Tetragonal AgInSiTe4 from first principles

AgInSiTe4 was built from AgInSiSe4 (I-4; itself a constructed crystal) by replacing Se by Te.

How was it computed?
We optimised the atoms and lattice with plane-wave r2SCAN in our DFT code, keeping the symmetry. We then ran the hybrid HSE06 (our DFT code) on the result. For comparison we relaxed it with PBEsol (our DFT code).

Computing times, on virtual CPUs of a shared AMD EPYC server
Method | k-points | One run
r2SCAN (our DFT code) | 6×6×6 | 79 s on 1 CPU
PBEsol (our DFT code) | 6×6×6 | 61 s on 1 CPU
r2SCAN+D3(BJ) (our DFT code) | 6×6×6 | 40 s on 1 CPU
mBEEF (VASP) | 6×6×6 | not given
HSE06 (our DFT code) | 3×3×3 | 62 s on 1 CPU
DD-r2SCANH (our DFT code) | 3×3×3 | 37 s on 2 CPUs
One run is the wall time to compute the 7-atom cell from scratch, at fixed geometry with those k-points, plus any analysis of its bands, orbitals and charges, which differs between methods. One run of DD-r2SCANH (our DFT code) leaves out the run for its permittivity.

Spin-orbit coupling is left out of the properties listed below, though the crystal holds Te. For the thermal conductivity, force constants were fitted to randomly displaced supercells, with k-meshes of their own, for the phonons' Boltzmann equation with three-phonon, four-phonon and isotope scattering. The crystal is perfect, ordered and at its 0 K volume, and conduction and scattering by electrons are left out. With r2SCAN or PBEsol, half of about 90 measured crystals came within a fifth and nine in ten within a factor of 2, not counting the softest and most anharmonic, for which no value is given. A learned potential lacks long-range dipole forces, and is typically 10 to 25% from DFT.

Where are the atoms?
Tetragonal, I-4 (No. 82), with a = 6.182 Å, c = 11.902 Å
Si 2b (0, 0, 1/2)
Te 8g (0.203, 0.257, 0.3717)
Ag 2a (0, 0, 0)
In 2d (1/2, 0, 1/4)

What does the calculation predict?
Method | Band gap (eV) | Formation energy (eV/atom) | Volume per atom (Å³) | Mean lattice thermal conductivity at 300 K (W/(m K))
r2SCAN | 1.49 | −0.264 | 32.49 | 2.17
HSE06 | 1.87 | n/a | n/a | n/a
PBEsol | 0.93 | −0.152 | 30.72 | n/a

In r2SCAN the valence edge is mainly Te p; the conduction edge is mainly Te p and In s. The machine-learned potential PET-OMat-S disagrees on the mean lattice thermal conductivity at 300 K, giving 1.53 W/(m K).

What is known of its stability?
At 0 K, r2SCAN finds no imaginary vibration at the zone centre.